Relaxed crystal structures

Li2HfNb6O11 (P-3m1), relaxed in r2SCAN0:
{"group": "P-3m1", "cell": {"a": 6.028, "c": 7.602}, "sites": [["Nb", "6i", 0.1555, 0.8445, 0.1475], ["Li", "2d", "1/3", "2/3", 0.5635], ["Hf", "1b", 0, 0, 0.5], ["O", "3e", 0.5, 0, 0], ["O", "6i", 0.8485, 0.1515, 0.3242], ["O", "2d", "1/3", "2/3", 0.2942]]}

Nb4O5 (I4/m), relaxed in r2SCAN0:
{"group": "I4/m", "cell": {"a": 6.769, "c": 4.231}, "sites": [["Nb", "8h", 0.4139, 0.1857, 0], ["O", "8h", 0.1092, 0.2723, 0], ["O", "2b", 0, 0, 0.5]]}

LiMgScNb6O11 (P3m1), relaxed in r2SCAN:
{"group": "P3m1", "cell": {"a": 6.048, "c": 7.584}, "sites": [["Nb", "3d", 0.1545, 0.8455, 0.15], ["Nb", "3d", 0.8441, 0.1559, 0.8496], ["Mg", "1b", "1/3", "2/3", 0.57], ["Li", "1c", "2/3", "1/3", 0.4281], ["Sc", "1a", 0, 0, 0.4963], ["O", "3d", 0.5, 0.5, -0.0012], ["O", "3d", 0.8473, 0.1527, 0.3222], ["O", "3d", 0.1565, 0.8435, 0.6742], ["O", "1b", "1/3", "2/3", 0.3092], ["O", "1c", "2/3", "1/3", 0.699]]}

LiMgScNb6O11 (P21/m), relaxed in r2SCAN:
{"group": "P2_1/m", "cell": {"a": 10.474, "b": 6.053, "c": 7.588, "beta": 89.95}, "sites": [["Nb", "2e", 0.905, 0.25, 0.1516], ["Nb", "4f", 0.6731, 0.4829, 0.1512], ["Nb", "2e", 0.5946, 0.25, 0.8514], ["Nb", "4f", 0.8285, 0.4826, 0.8511], ["Li", "2e", 0.0811, 0.25, 0.5674], ["Mg", "2e", 0.4145, 0.25, 0.4264], ["Sc", "2e", 0.7555, 0.25, 0.4999], ["O", "2e", 0.593, 0.25, 0.3268], ["O", "4f", 0.8256, 0.4796, 0.3235], ["O", "2e", 0.9024, 0.25, 0.6793], ["O", "4f", 0.6715, 0.4835, 0.6759], ["O", "2e", 0.2522, 0.25, -0.001], ["O", "2a", 0, 0, 0], ["O", "2b", 0.5, 0, 0], ["O", "2e", 0.0843, 0.25, 0.2974], ["O", "2e", 0.4177, 0.25, 0.6875]]}

ScNb3O6 (P6322), relaxed in r2SCAN0:
{"group": "P6_322", "cell": {"a": 5.007, "c": 10.762}, "sites": [["Sc", "2c", "1/3", "2/3", 0.25], ["Nb", "6g", 0.331, 0, 0], ["O", "12i", 0.6539, -0.0116, 0.1205]]}

MgHfNb6O11 (P21/m), relaxed in r2SCAN0:
{"group": "P2_1/m", "cell": {"a": 10.448, "b": 6.06, "c": 7.656, "beta": 89.84}, "sites": [["Nb", "2e", 0.9048, 0.25, 0.1474], ["Nb", "4f", 0.6714, 0.4822, 0.1496], ["Nb", "2e", 0.5936, 0.25, 0.8548], ["Nb", "4f", 0.8276, 0.4837, 0.8579], ["Mg", "2e", 0.4119, 0.25, 0.4304], ["Hf", "2e", 0.7619, 0.25, 0.5002], ["O", "2e", 0.5928, 0.25, 0.3312], ["O", "4f", 0.8199, 0.4694, 0.3202], ["O", "2e", 0.894, 0.25, 0.6876], ["O", "4f", 0.6716, 0.4804, 0.6747], ["O", "2e", 0.2569, 0.25, -0.0027], ["O", "2a", 0, 0, 0], ["O", "2b", 0.5, 0, 0], ["O", "2e", 0.0855, 0.25, 0.2666], ["O", "2e", 0.4183, 0.25, 0.6903]]}

Mg3Nb6O11 (P-3m1), relaxed in r2SCAN0:
{"group": "P-3m1", "cell": {"a": 6.015, "c": 7.414}, "sites": [["Nb", "6i", 0.1539, 0.8461, 0.1528], ["Mg", "2d", "1/3", "2/3", 0.5758], ["Mg", "1b", 0, 0, 0.5], ["O", "3e", 0.5, 0, 0], ["O", "6i", 0.8442, 0.1558, 0.3265], ["O", "2d", "1/3", "2/3", 0.3107]]}

LiMgAlNb6O11 (P21/m), relaxed in r2SCAN:
{"group": "P2_1/m", "cell": {"a": 10.394, "b": 5.995, "c": 7.419, "beta": 89.95}, "sites": [["Nb", "2e", 0.9024, 0.25, 0.1587], ["Nb", "4f", 0.6725, 0.4836, 0.1573], ["Nb", "2e", 0.592, 0.25, 0.8475], ["Nb", "4f", 0.8282, 0.4821, 0.8474], ["Li", "2e", 0.0805, 0.25, 0.5682], ["Al", "2e", 0.4144, 0.25, 0.4175], ["Mg", "2e", 0.7498, 0.25, 0.5008], ["O", "2e", 0.5784, 0.25, 0.3325], ["O", "4f", 0.8228, 0.4813, 0.3284], ["O", "2e", 0.8987, 0.25, 0.6755], ["O", "4f", 0.6639, 0.5013, 0.67], ["O", "2e", 0.2553, 0.25, -0.0028], ["O", "2a", 0, 0, 0], ["O", "2b", 0.5, 0, 0], ["O", "2e", 0.0842, 0.25, 0.2999], ["O", "2e", 0.4172, 0.25, 0.6569]]}
